Relaxed point defects in LaInS3 (Pnma)

Each is one defect in a periodic cell, named by the atoms that it adds and removes. Nearby atoms may have rearranged, and its site needn't be the most stable one. Unless it was free, the lattice is the bulk crystal's, which may come from another functional.

One S vacancy (In16La16S47, charge +2), loosely relaxed in r2SCAN:
79
Lattice="8.0615 -8.0673 0 8.0615 8.0673 0 0 0 13.6558" pbc="T T T"
S 9.29 -5.036 0.134
S 1.23 -1.013 0.133
S 9.286 -1 0.146
S 9.287 3.016 0.141
In 5.342 -5.047 0.825
In 5.327 -1.017 0.79
In 13.403 -1.006 0.825
In 5.33 3.032 0.791
S 3.836 -3.03 1.587
S 11.899 -3.024 1.586
S 3.818 1.009 1.553
S 11.905 1.007 1.581
La 8.816 -7.059 2.305
La 8.815 -3.026 2.274
La 8.848 1.01 2.306
La 8.82 5.038 2.27
S 6.605 -1.005 2.926
S 6.605 3.02 2.929
S 6.605 -5.052 2.999
S 14.666 -0.999 3.001
S 10.614 -5.051 3.885
S 2.552 -1.009 3.882
S 10.623 -1.01 3.879
S 10.622 3.02 3.881
La 4.907 1.005 4.35
La 4.741 -3.024 4.52
La 12.801 -3.036 4.519
La 12.868 1.008 4.501
S 7.758 -2.871 5.247
S 7.849 1.005 5.247
S 7.762 4.883 5.246
S 8.081 -7.061 5.327
In 9.242 -4.78 5.921
In 9.246 6.793 5.921
In 9.368 -0.941 6.054
In 9.368 2.953 6.056
S 5.306 -5.043 6.688
S 13.365 -1.015 6.683
S 4.96 -0.829 6.666
S 4.961 2.84 6.669
S 10.861 -2.959 6.983
S 10.911 1.008 6.998
S 10.864 4.974 6.982
In 6.753 -3.02 7.64
In 6.635 1.005 7.593
In 14.897 1.005 7.616
In 6.749 5.031 7.637
S 8.421 -5.083 8.314
S 8.421 7.099 8.311
S 8.163 -0.99 8.389
S 8.16 3.004 8.391
La 11.35 -0.971 9.16
La 11.349 2.987 9.159
La 3.289 -1.112 9.285
La 3.291 3.131 9.288
S 5.519 -3.061 9.794
S 5.398 1.009 9.779
S 13.64 1.008 9.782
S 5.521 5.075 9.796
S 9.543 -3.006 10.682
S 1.517 1.007 10.659
S 9.545 1.007 10.669
S 9.544 5.017 10.684
La 7.317 -5.053 11.38
La 7.314 -1 11.361
La 7.312 3.012 11.366
La 7.318 7.064 11.38
S 4.239 -1.036 12.086
S 12.317 -1.003 12.085
S 4.237 3.047 12.088
S 12.316 3.011 12.085
In 2.737 1.006 12.845
In 10.814 1.005 12.843
In 10.8 -2.997 12.86
In 10.805 5.009 12.86
S 6.854 -3.034 13.504
S 6.842 1.003 13.485
S 14.93 1.005 13.515
S 6.856 5.045 13.504

One S vacancy (In16La16S47, charge -2), relaxed in r2SCAN:
79
Lattice="8.0615 -8.0673 0 8.0615 8.0673 0 0 0 13.6558" pbc="T T T"
S 9.278 3.046 0.147
S 9.366 -5.123 0.207
S 9.274 -1.025 0.153
S 1.318 -0.918 0.221
In 5.306 -5.048 0.775
In 13.37 -1.011 0.775
In 4.792 -0.599 1.122
In 4.793 2.605 1.106
S 3.807 -3.11 1.572
S 11.868 -2.951 1.567
S 11.879 1.005 1.559
La 8.813 -3.013 2.25
La 8.727 1.013 2.248
La 8.815 5.025 2.241
La 8.711 -7.055 2.307
S 6.575 -5.057 2.954
S 6.6 -1.012 2.994
S 14.637 -0.991 2.955
S 6.585 3.018 2.988
S 10.695 -5.132 3.789
S 2.635 -0.926 3.796
S 10.624 -1.005 3.869
S 10.62 3.014 3.871
La 4.824 -3.018 4.469
La 12.886 -3.038 4.469
La 12.819 1.007 4.503
La 4.901 1.006 4.591
S 7.888 -7.065 5.233
S 7.905 -3.059 5.218
S 7.9 5.072 5.21
S 7.898 1.001 5.283
In 9.418 -5.063 5.983
In 1.354 -0.993 5.984
In 9.38 -1.027 6.03
In 9.376 3.04 6.028
S 5.265 -5.04 6.638
S 13.327 -1.008 6.637
S 5.292 -1.029 6.672
S 5.294 3.042 6.67
S 10.9 5.061 6.947
S 10.905 -3.039 6.951
S 2.859 1.013 6.967
S 10.893 1.013 7.016
In 6.793 -3.049 7.618
In 14.841 1.012 7.608
In 6.797 5.073 7.615
In 6.844 1.008 7.666
S 8.291 -5.051 8.375
S 8.293 -1.041 8.405
S 8.294 3.062 8.4
S 8.294 7.075 8.375
La 3.297 -1.019 9.152
La 11.33 -1.014 9.152
La 3.297 3.044 9.151
La 11.325 3.035 9.152
S 5.515 -3.059 9.77
S 5.515 1.01 9.76
S 13.561 1.007 9.752
S 5.517 5.076 9.766
S 9.536 -3.041 10.718
S 1.485 1.007 10.703
S 9.513 1.011 10.692
S 9.538 5.054 10.722
La 7.32 -5.057 11.36
La 7.324 7.072 11.359
La 7.233 -1.021 11.509
La 7.238 3.03 11.502
S 4.245 -1.002 11.969
S 12.281 -0.991 12.036
S 4.25 3.032 11.96
S 12.281 3.002 12.036
In 10.88 -3.056 12.831
In 2.829 1.019 12.835
In 10.785 1.007 12.839
In 10.889 5.074 12.834
S 6.853 -3.144 13.461
S 6.802 1.011 13.486
S 14.884 1.003 13.481
S 6.858 5.154 13.462

One S vacancy (In16La16S47, charge +1, atomic moments summing to 0.5 μB), loosely relaxed in r2SCAN:
79
Lattice="8.0615 -8.0673 0 8.0615 8.0673 0 0 0 13.6558" pbc="T T T"
S 9.286 -5.035 0.147
S 1.226 -1.016 0.143
S 9.283 -1.001 0.146
S 9.284 3.018 0.145
In 5.349 -5.046 0.819
In 5.336 -1.021 0.788
In 13.41 -1.008 0.819
In 5.344 3.035 0.792
S 3.831 1.012 1.546
S 3.84 -3.032 1.577
S 11.905 -3.024 1.582
S 11.909 1.007 1.577
La 8.824 -7.06 2.309
La 8.827 -3.025 2.283
La 8.852 1.013 2.306
La 8.833 5.041 2.292
S 6.608 -1.007 2.939
S 6.608 -5.045 2.992
S 14.674 -1.003 2.991
S 6.606 3.028 2.951
S 2.558 -1.004 3.85
S 10.622 -5.057 3.87
S 10.623 -1.01 3.87
S 10.627 3.02 3.876
La 4.882 0.996 4.368
La 4.751 -3.026 4.524
La 12.822 -3.023 4.527
La 12.881 1.002 4.509
S 7.853 1.008 5.246
S 8.011 -7.053 5.308
S 7.792 -2.917 5.257
S 7.818 4.969 5.278
In 9.283 -4.857 5.951
In 1.284 -1.151 5.997
In 9.371 -0.953 6.044
In 9.366 2.977 6.047
S 5.023 -0.874 6.644
S 5.009 2.865 6.638
S 5.297 -5.049 6.67
S 13.344 -1.016 6.673
S 10.863 -2.98 6.984
S 10.898 1.011 7.005
S 10.876 4.979 6.999
In 6.758 -3.038 7.646
In 6.63 1.003 7.595
In 14.884 0.997 7.631
In 6.76 5.054 7.649
S 8.375 -5.082 8.358
S 8.171 -0.989 8.376
S 8.162 2.999 8.377
S 8.337 7.08 8.403
La 3.253 -1.079 9.214
La 11.338 -0.999 9.16
La 11.351 3.01 9.158
La 3.267 3.081 9.229
S 5.512 -3.048 9.791
S 5.414 1.004 9.791
S 13.608 1.01 9.789
S 5.499 5.055 9.789
S 9.531 -3.004 10.683
S 1.497 1.01 10.676
S 9.542 1.004 10.67
S 9.53 5.007 10.683
La 7.293 -1.003 11.339
La 7.297 3.014 11.338
La 7.315 -5.048 11.365
La 7.312 7.056 11.362
S 4.232 -1.033 12.081
S 12.308 -1.007 12.089
S 4.232 3.044 12.086
S 12.312 3.015 12.089
In 2.734 1.006 12.845
In 10.806 1.007 12.845
In 10.792 -3.006 12.856
In 10.794 5.017 12.852
S 6.857 -3.028 13.499
S 6.845 1.004 13.482
S 14.927 1.004 13.506
S 6.859 5.039 13.502

One S vacancy (In16La16S47, charge -1, atomic moments summing to 0.7 μB), relaxed in r2SCAN:
79
Lattice="8.0615 -8.0673 0 8.0615 8.0673 0 0 0 13.6558" pbc="T T T"
S 9.365 -5.122 0.213
S 9.286 -1.026 0.159
S 1.311 -0.922 0.22
S 9.287 3.048 0.16
In 5.323 -5.025 0.776
In 13.386 -1.031 0.776
In 4.862 -0.58 1.061
In 4.857 2.584 1.063
S 11.89 1.008 1.543
S 3.826 -3.03 1.558
S 11.887 -3.025 1.555
La 8.696 -7.059 2.32
La 8.811 -3.017 2.254
La 8.772 1.008 2.274
La 8.812 5.041 2.252
S 6.574 -5.049 2.958
S 6.542 -0.985 2.965
S 14.632 -0.997 2.962
S 6.542 3.001 2.961
S 10.677 -5.134 3.785
S 2.621 -0.921 3.791
S 10.615 3.023 3.847
S 10.622 -1.009 3.85
La 4.803 -3.023 4.477
La 12.867 -3.039 4.477
La 12.817 1.012 4.5
La 4.872 1.01 4.612
S 7.876 -7.061 5.242
S 7.887 -3.041 5.214
S 7.884 5.056 5.208
S 7.885 1.004 5.273
In 9.407 -5.055 5.982
In 1.34 -1 5.981
In 9.376 -1.024 6.019
In 9.373 3.037 6.017
S 5.257 -5.038 6.646
S 13.319 -1.013 6.642
S 5.286 -1.027 6.682
S 5.287 3.039 6.683
S 10.899 -3.043 6.948
S 10.897 5.064 6.945
S 2.845 1.011 6.972
S 10.89 1.012 6.989
In 6.786 -3.045 7.624
In 14.832 1.011 7.616
In 6.791 5.066 7.622
In 6.837 1.007 7.673
S 8.288 -5.048 8.37
S 8.296 -1.038 8.402
S 8.296 3.056 8.399
S 8.289 7.07 8.372
La 11.338 -1.007 9.143
La 11.335 3.025 9.145
La 3.299 -1.005 9.151
La 3.303 3.022 9.154
S 5.505 -3.041 9.778
S 5.523 1.009 9.785
S 13.563 1.007 9.766
S 5.507 5.056 9.776
S 9.555 -3.05 10.705
S 1.489 1.007 10.689
S 9.509 1.01 10.694
S 9.555 5.062 10.706
La 7.321 -5.047 11.352
La 7.321 7.063 11.354
La 7.255 -1.031 11.484
La 7.259 3.041 11.484
S 4.267 -1 12.043
S 12.286 -0.998 12.049
S 4.27 3.018 12.044
S 12.286 3.011 12.049
In 10.865 -3.047 12.835
In 2.78 1.011 12.834
In 10.793 1.008 12.834
In 10.868 5.062 12.835
S 6.873 -3.134 13.461
S 6.831 1.008 13.509
S 14.888 1.005 13.473
S 6.877 5.149 13.463

One La vacancy (In16La15S48, charge -3), loosely relaxed in r2SCAN:
79
Lattice="8.0615 -8.0673 0 8.0615 8.0673 0 0 0 13.6558" pbc="T T T"
S 9.232 -4.988 0.055
S 1.171 -1.057 0.054
S 9.277 -1.024 0.16
S 9.278 3.046 0.161
In 5.344 -5.047 0.802
In 5.327 -0.991 0.801
In 13.406 -1.003 0.803
In 5.327 3.01 0.802
S 3.812 -3 1.545
S 11.873 -3.048 1.544
S 11.888 1.009 1.547
S 3.904 1.01 1.586
La 8.83 -3.203 2.308
La 8.824 1.007 2.285
La 8.826 5.229 2.308
S 6.641 -1.021 2.942
S 6.647 3.038 2.938
S 6.473 -4.974 3.008
S 14.526 -1.072 3.013
S 10.747 -4.979 3.933
S 2.691 -1.077 3.936
S 10.625 -1.006 3.857
S 10.615 3.026 3.852
La 4.789 -3.038 4.499
La 12.85 -3.028 4.497
La 4.754 1.007 4.48
La 12.918 1.017 4.46
S 7.87 1.008 5.239
S 7.856 -7.057 5.307
S 7.895 -3.035 5.256
S 7.892 5.054 5.257
In 9.384 -5.071 6.002
In 1.32 -0.976 6.001
In 9.379 -1.011 6.014
In 9.378 3.031 6.014
S 5.248 -5.026 6.682
S 5.264 -1.006 6.682
S 13.31 -1.025 6.675
S 5.262 3.019 6.688
S 10.879 -3.024 7.037
S 2.828 1.01 7.027
S 10.896 1.012 6.967
S 10.878 5.047 7.034
In 6.769 -3.025 7.619
In 6.759 1.01 7.611
In 14.863 1.01 7.602
In 6.768 5.043 7.62
S 8.273 -5.021 8.415
S 8.272 -0.992 8.386
S 8.272 3.012 8.387
S 8.274 7.041 8.415
La 11.335 -1.007 9.131
La 11.335 3.031 9.132
La 3.267 -1.004 9.178
La 3.265 3.027 9.181
S 13.559 1.012 9.74
S 5.518 -3.017 9.795
S 5.534 1.012 9.793
S 5.518 5.038 9.798
S 9.542 -2.987 10.644
S 9.545 5.004 10.644
S 1.498 1.008 10.701
S 9.534 1.007 10.68
La 7.296 -5.07 11.344
La 7.296 7.085 11.344
La 7.294 -1.007 11.352
La 7.297 3.023 11.352
S 4.226 -0.967 12.08
S 12.267 -1.03 12.073
S 4.226 2.985 12.08
S 12.267 3.046 12.072
In 10.764 -3.076 12.837
In 10.765 5.095 12.837
In 10.781 1.009 12.851
In 2.564 1.01 13.032
S 6.886 1.008 13.448
S 14.838 1.007 13.358
S 6.832 -3.017 13.49
S 6.832 5.031 13.488

One La vacancy (In16La15S48, charge -2, atomic moments summing to 0.7 μB), loosely relaxed in r2SCAN:
79
Lattice="8.0615 -8.0673 0 8.0615 8.0673 0 0 0 13.6558" pbc="T T T"
S 9.222 -5.007 0.071
S 1.162 -1.04 0.071
S 9.276 -1.024 0.178
S 9.276 3.046 0.178
In 5.331 -5.025 0.818
In 5.333 -0.994 0.8
In 13.393 -1.023 0.818
In 5.334 3.013 0.799
S 11.864 -3.061 1.531
S 3.802 -2.986 1.532
S 11.899 1.01 1.54
S 3.917 1.01 1.576
La 8.825 -3.206 2.345
La 8.829 1.008 2.324
La 8.828 5.228 2.348
S 6.641 -1.023 2.936
S 6.648 3.043 2.931
S 6.473 -4.976 3.006
S 14.528 -1.072 3.011
S 10.615 3.027 3.85
S 10.744 -4.98 3.928
S 2.691 -1.07 3.933
S 10.624 -1.009 3.854
La 4.786 -3.034 4.514
La 12.847 -3.032 4.514
La 4.758 1.016 4.486
La 12.915 1.019 4.477
S 7.868 1.009 5.243
S 7.855 -7.059 5.304
S 7.891 -3.035 5.257
S 7.89 5.054 5.258
In 9.382 -5.074 5.997
In 1.319 -0.975 5.999
In 9.376 -1.012 6.013
In 9.376 3.031 6.013
S 5.249 -5.025 6.69
S 5.263 -1.004 6.693
S 13.311 -1.025 6.682
S 5.265 3.019 6.7
S 10.879 -3.022 7.034
S 2.829 1.011 7.018
S 10.896 1.012 6.959
S 10.879 5.045 7.031
In 6.771 -3.023 7.62
In 6.761 1.009 7.616
In 14.868 1.01 7.6
In 6.771 5.043 7.62
S 8.278 -5.018 8.413
S 8.275 -0.992 8.388
S 8.275 3.012 8.389
S 8.278 7.038 8.413
La 11.34 -1.001 9.117
La 11.341 3.023 9.118
La 3.26 -1.004 9.161
La 3.265 3.025 9.16
S 13.575 1.011 9.746
S 5.512 -3.013 9.796
S 5.529 1.009 9.798
S 5.513 5.034 9.796
S 9.556 -2.98 10.647
S 9.555 4.995 10.649
S 1.492 1.009 10.714
S 9.537 1.008 10.687
La 7.307 -5.044 11.299
La 7.298 -1.01 11.322
La 7.295 3.024 11.322
La 7.307 7.058 11.3
S 4.213 -0.969 12.094
S 12.276 -1.016 12.097
S 4.211 2.985 12.094
S 12.274 3.032 12.097
In 10.762 -3.072 12.838
In 10.762 5.089 12.838
In 10.775 1.008 12.857
In 2.575 1.01 13.031
S 14.821 1.007 13.315
S 6.884 1.008 13.425
S 6.832 -3.024 13.469
S 6.832 5.038 13.466

One In vacancy (In15La16S48, charge -3), loosely relaxed in r2SCAN:
79
Lattice="8.0615 -8.0673 0 8.0615 8.0673 0 0 0 13.6558" pbc="T T T"
S 9.279 -0.99 0.142
S 9.28 3.01 0.142
S 9.309 -4.914 0.222
S 1.25 -1.133 0.22
In 5.346 -5.025 0.803
In 13.408 -1.028 0.804
In 5.171 -0.93 0.762
In 5.173 2.946 0.759
S 3.829 -3.056 1.607
S 11.891 -2.996 1.608
S 11.905 1.008 1.562
S 3.823 1.01 1.692
La 8.988 -7.061 2.071
La 8.795 -3.015 2.265
La 8.79 1.009 2.281
La 8.794 5.037 2.263
S 6.568 -1.008 2.905
S 6.566 3.028 2.903
S 6.599 -5.056 2.966
S 14.656 -0.994 2.971
S 10.637 -5.019 3.889
S 2.58 -1.036 3.89
S 10.631 -0.988 3.876
S 10.63 3.001 3.876
La 4.802 -3.026 4.486
La 12.858 -3.032 4.49
La 4.789 1.008 4.459
La 12.876 1.008 4.487
S 7.868 1.007 5.241
S 7.886 -7.061 5.265
S 7.867 -3.022 5.252
S 7.865 5.036 5.251
In 9.389 -5.048 6.047
In 1.327 -1.004 6.045
In 9.371 -1.015 6.035
In 9.368 3.031 6.034
S 5.25 -5.053 6.635
S 13.312 -1.002 6.635
S 5.239 -1.011 6.659
S 5.238 3.023 6.66
S 10.878 -3.019 7.019
S 2.822 1.009 7.016
S 10.882 1.01 6.998
S 10.879 5.038 7.015
In 6.748 -3.014 7.615
In 6.734 1.008 7.618
In 14.851 1.008 7.625
In 6.748 5.029 7.615
S 8.253 -5.012 8.395
S 8.249 -0.994 8.395
S 8.25 3.011 8.396
S 8.254 7.029 8.395
La 11.355 -1.003 9.149
La 11.356 3.023 9.152
La 3.202 -0.956 9.287
La 3.201 2.975 9.29
S 5.499 -3.056 9.766
S 5.486 1.01 9.797
S 13.572 1.008 9.77
S 5.501 5.076 9.767
S 9.524 -2.996 10.7
S 1.467 1.009 10.724
S 9.532 1.007 10.68
S 9.524 5.007 10.698
La 7.456 -5.091 11.39
La 7.199 -1.038 11.37
La 7.199 3.05 11.372
La 7.457 7.104 11.387
S 4.253 -1.098 12.058
S 12.314 -0.981 12.087
S 12.313 2.994 12.086
S 4.252 3.115 12.056
In 10.794 1.007 12.837
In 10.836 5.051 12.849
In 10.836 -3.036 12.85
S 6.813 -3.006 13.511
S 6.817 1.005 13.477
S 14.944 1.005 13.505
S 6.815 5.019 13.512

One In vacancy (In15La16S48, charge -2, atomic moments summing to 0.7 μB), loosely relaxed in r2SCAN:
79
Lattice="8.0615 -8.0673 0 8.0615 8.0673 0 0 0 13.6558" pbc="T T T"
S 9.32 -4.899 0.24
S 1.239 -1.169 0.229
S 9.271 -0.994 0.157
S 9.271 3.019 0.162
In 5.362 -5.042 0.798
In 13.422 -1 0.8
In 5.165 -0.917 0.776
In 5.16 2.923 0.784
S 3.851 -3.058 1.592
S 11.923 -2.992 1.59
S 11.907 1.012 1.555
S 3.789 1 1.689
La 8.949 -7.055 2.118
La 8.81 -3.013 2.3
La 8.785 1.004 2.296
La 8.821 5.031 2.32
S 6.565 -1.012 2.902
S 6.573 3.031 2.897
S 6.609 -5.058 2.963
S 14.67 -0.992 2.966
S 10.635 -5.012 3.878
S 2.577 -1.043 3.882
S 10.628 -0.99 3.868
S 10.625 3.001 3.866
La 4.791 -3.03 4.496
La 12.852 -3.03 4.496
La 4.78 1.011 4.467
La 12.876 1.011 4.494
S 7.859 1.007 5.241
S 7.886 -7.06 5.262
S 7.858 -3.018 5.258
S 7.858 5.032 5.26
In 9.391 -5.044 6.037
In 1.329 -1.006 6.038
In 9.368 -1.011 6.031
In 9.368 3.024 6.031
S 5.249 -5.05 6.64
S 13.312 -1.004 6.637
S 5.231 -1.008 6.665
S 5.233 3.02 6.669
S 10.878 -3.017 7.016
S 2.821 1.01 7.005
S 10.883 1.008 6.991
S 10.877 5.036 7.013
In 6.744 -3.009 7.623
In 6.726 1.007 7.627
In 14.843 1.01 7.621
In 6.744 5.028 7.622
S 8.257 -5.016 8.388
S 8.25 -0.992 8.394
S 8.248 3.01 8.393
S 8.258 7.036 8.388
La 11.354 -1.001 9.143
La 11.352 3.019 9.142
La 3.21 -0.955 9.274
La 3.209 2.974 9.274
S 5.5 -3.051 9.78
S 5.487 1.01 9.818
S 13.58 1.01 9.774
S 5.502 5.068 9.778
S 9.527 -2.994 10.69
S 1.504 1.01 10.725
S 9.512 1.006 10.683
S 9.526 5.006 10.687
La 7.447 -5.088 11.349
La 7.433 7.108 11.329
La 7.216 -1.039 11.36
La 7.229 3.047 11.354
S 4.233 -1.132 12.101
S 12.31 -0.966 12.09
S 12.31 2.976 12.088
S 4.256 3.159 12.104
In 10.78 1.007 12.835
In 10.826 5 12.847
In 10.821 -2.989 12.853
S 6.833 -3.054 13.463
S 6.809 1.007 13.483
S 14.965 1.004 13.487
S 6.838 5.08 13.453

One interstitial S atom (In16La16S49, charge -2), loosely relaxed in r2SCAN:
81
Lattice="8.0615 -8.0673 0 8.0615 8.0673 0 0 0 13.6558" pbc="T T T"
S 9.227 -5.077 0.143
S 9.227 -0.971 0.136
S 1.185 -1.061 0.227
S 9.246 3.08 0.232
In 5.352 -5.071 0.81
In 5.349 -0.98 0.812
In 13.394 -0.94 0.87
In 5.342 2.957 0.863
S 3.913 -3.026 1.599
S 11.617 -3.023 1.554
S 3.794 0.98 1.584
S 11.854 1.041 1.583
S 6.519 5.045 1.678
La 8.78 -7.028 2.341
La 8.805 -3.021 2.304
La 8.783 0.973 2.342
La 9.153 5.046 2.46
S 6.595 -4.994 2.987
S 6.597 -1.054 2.984
S 14.564 -0.558 3.192
S 6.507 2.577 3.192
S 10.619 -5.051 3.877
S 2.605 -0.99 3.917
S 10.616 -1.002 3.878
S 10.669 3.006 3.918
La 13.059 -3.022 4.188
La 4.881 -3.019 4.547
La 4.74 0.967 4.591
La 12.8 1.037 4.595
S 7.887 5.043 5.194
S 7.935 -6.972 5.329
S 7.868 -3.028 5.298
S 7.937 0.922 5.329
In 1.306 -0.983 6.049
In 9.42 -5.005 6.065
In 9.418 -1.048 6.065
In 9.368 3.004 6.05
S 13.282 -0.996 6.647
S 5.222 3.01 6.639
S 5.257 -5.01 6.714
S 5.258 -1.046 6.72
S 10.869 -3.026 7.027
S 10.873 5.044 6.974
S 2.824 0.997 7.071
S 10.882 1.022 7.074
In 6.65 5.042 7.515
In 6.738 1.008 7.62
In 14.8 1.008 7.621
In 6.806 -3.028 7.682
S 8.226 3.061 8.344
S 8.227 7.027 8.346
S 8.256 -5.055 8.458
S 8.254 -0.997 8.458
La 3.276 -1.031 9.161
La 11.319 -1.013 9.171
La 3.262 3.03 9.17
La 11.339 3.048 9.163
S 5.37 5.043 9.641
S 5.524 -3.024 9.833
S 5.466 0.963 9.78
S 13.531 1.051 9.783
S 9.651 5.042 10.599
S 9.518 -3.028 10.715
S 1.491 1.006 10.687
S 9.559 1.009 10.683
La 7.281 2.974 11.149
La 7.281 7.098 11.152
La 7.302 -5.045 11.372
La 7.303 -1.009 11.372
S 4.214 -1.024 12.118
S 12.273 -0.966 12.133
S 4.209 2.977 12.13
S 12.276 3.037 12.117
S 6.795 5.033 12.588
In 10.819 -3.029 12.834
In 2.685 0.977 12.888
In 10.748 1.039 12.888
In 10.728 5.041 12.862
S 6.85 -3.028 13.492
S 6.837 1.031 13.515
S 14.898 0.98 13.517

One interstitial La atom (In16La17S48, charge +3), loosely relaxed in r2SCAN:
81
Lattice="8.0615 -8.0673 0 8.0615 8.0673 0 0 0 13.6558" pbc="T T T"
S 9.136 -5.235 0.178
S 9.135 3.213 0.181
S 9.445 -1.011 0.35
In 7.385 7.054 0.581
S 1.66 -1.012 0.712
In 5.387 -4.862 0.85
In 5.39 -1.015 0.834
In 5.385 2.837 0.848
La 12.336 -1.013 0.977
S 11.663 -3.543 1.599
S 11.664 1.519 1.598
S 3.9 -2.975 1.656
S 3.9 0.95 1.657
La 8.79 -3.073 2.363
La 8.789 1.05 2.362
La 9.105 -6.957 2.673
La 9.105 4.935 2.676
S 14.652 -1.012 2.91
S 6.648 -5.114 2.977
S 6.66 -1.01 2.997
S 6.649 3.092 2.974
S 10.732 -1.013 3.774
S 10.695 -5.063 4.037
S 2.67 -1.012 4.033
S 10.691 3.035 4.034
La 12.865 -3.075 4.58
La 4.894 -3.018 4.576
La 4.895 0.99 4.578
La 12.863 1.048 4.581
S 7.872 -7.084 5.313
S 7.904 -3.034 5.27
S 7.903 1.006 5.273
S 7.871 5.056 5.311
In 9.392 -1.013 5.995
In 9.359 -5.056 6.129
In 1.336 -1.014 6.134
In 9.36 3.03 6.129
S 13.278 -1.014 6.638
S 5.236 -5.026 6.693
S 5.257 -1.016 6.715
S 5.238 3 6.693
S 10.866 -3.03 6.989
S 10.864 1.005 6.979
S 2.818 0.986 7.068
S 10.878 5.056 7.081
In 14.761 1.016 7.622
In 6.702 5.026 7.62
In 6.746 -3.015 7.665
In 6.746 0.988 7.667
S 8.208 -5.069 8.432
S 8.254 -1.013 8.406
S 8.209 3.044 8.432
S 8.188 7.056 8.392
La 11.197 -1.003 9.102
La 3.232 -1 9.227
La 3.205 2.963 9.161
La 11.268 3.051 9.162
S 13.421 1.059 9.729
S 5.351 4.981 9.723
S 5.481 -3.011 9.828
S 5.489 0.986 9.832
S 9.415 -3.08 10.685
S 9.408 1.053 10.688
S 1.383 0.937 10.762
S 9.451 5.1 10.752
La 14.978 -1.013 10.953
La 7.285 -5.063 11.296
La 7.23 -1.011 11.285
La 7.286 3.033 11.297
S 11.995 -1.015 11.908
S 4.237 2.967 12.087
S 12.298 3.071 12.088
S 4.168 -1.016 12.168
In 10.667 -3.25 12.797
In 10.663 1.224 12.796
In 2.729 1.059 12.864
In 10.791 4.979 12.863
S 14.436 0.897 13.177
S 6.375 5.145 13.175
S 6.911 -3.006 13.503
S 6.91 0.977 13.507

One interstitial La atom (In16La17S48, charge +2, atomic moments summing to 0.6 μB), loosely relaxed in r2SCAN:
81
Lattice="8.0615 -8.0673 0 8.0615 8.0673 0 0 0 13.6558" pbc="T T T"
S 9.132 -5.228 0.197
S 9.162 3.235 0.227
S 9.454 -1.048 0.342
In 7.392 7.024 0.54
S 1.657 -0.998 0.703
In 5.396 -4.888 0.844
In 5.4 -1.009 0.828
In 5.405 2.853 0.837
La 12.35 -0.977 0.931
S 11.694 -3.523 1.618
S 3.912 0.966 1.648
S 3.917 -2.974 1.655
S 11.722 1.504 1.739
La 8.805 -3.053 2.362
La 8.833 1.033 2.351
La 9.081 -6.984 2.671
La 9.1 4.969 2.679
S 14.665 -1.018 2.889
S 6.669 -5.092 2.987
S 6.664 -1.003 2.994
S 6.663 3.078 2.975
S 10.741 -1.022 3.79
S 10.687 -5.074 4.035
S 2.684 -1.003 4.033
S 10.684 3.068 4.057
La 12.867 -3.076 4.564
La 4.901 -3.007 4.573
La 4.901 0.984 4.568
La 12.868 1.072 4.564
S 7.865 -7.085 5.316
S 7.901 -3.028 5.281
S 7.903 1.002 5.273
S 7.86 5.062 5.313
In 9.401 -1.012 5.998
In 9.353 -5.056 6.133
In 1.335 -1.013 6.13
In 9.35 3.032 6.139
S 13.273 -1.015 6.627
S 5.231 -5.016 6.688
S 5.254 -1.011 6.708
S 5.237 2.99 6.671
S 10.86 -3.041 6.994
S 10.86 1.011 6.992
S 2.806 0.987 7.087
S 10.863 5.065 7.096
In 14.738 1.019 7.619
In 6.689 5.025 7.61
In 6.739 -3.017 7.664
In 6.74 0.989 7.659
S 8.197 -5.077 8.432
S 8.248 -1.013 8.401
S 8.204 3.043 8.432
S 8.174 7.06 8.386
La 11.177 -1.018 9.109
La 3.22 -1.01 9.234
La 3.19 2.974 9.171
La 11.245 3.061 9.177
S 13.393 1.054 9.725
S 5.348 4.964 9.705
S 5.473 -3.001 9.823
S 5.475 0.983 9.82
S 9.392 -3.095 10.689
S 9.42 1.054 10.681
S 1.366 0.93 10.768
S 9.436 5.115 10.772
La 14.944 -1.031 10.942
La 7.24 -5.067 11.309
La 7.237 -1.01 11.282
La 7.283 3.028 11.294
S 12.015 -1.087 11.861
S 4.228 2.954 12.067
S 12.292 3.099 12.056
S 4.167 -1 12.158
In 10.67 -3.263 12.797
In 10.688 1.234 12.809
In 2.724 1.064 12.861
In 10.803 4.988 12.87
S 14.452 0.901 13.206
S 6.401 5.087 13.187
S 6.906 -2.984 13.485
S 6.927 0.976 13.494
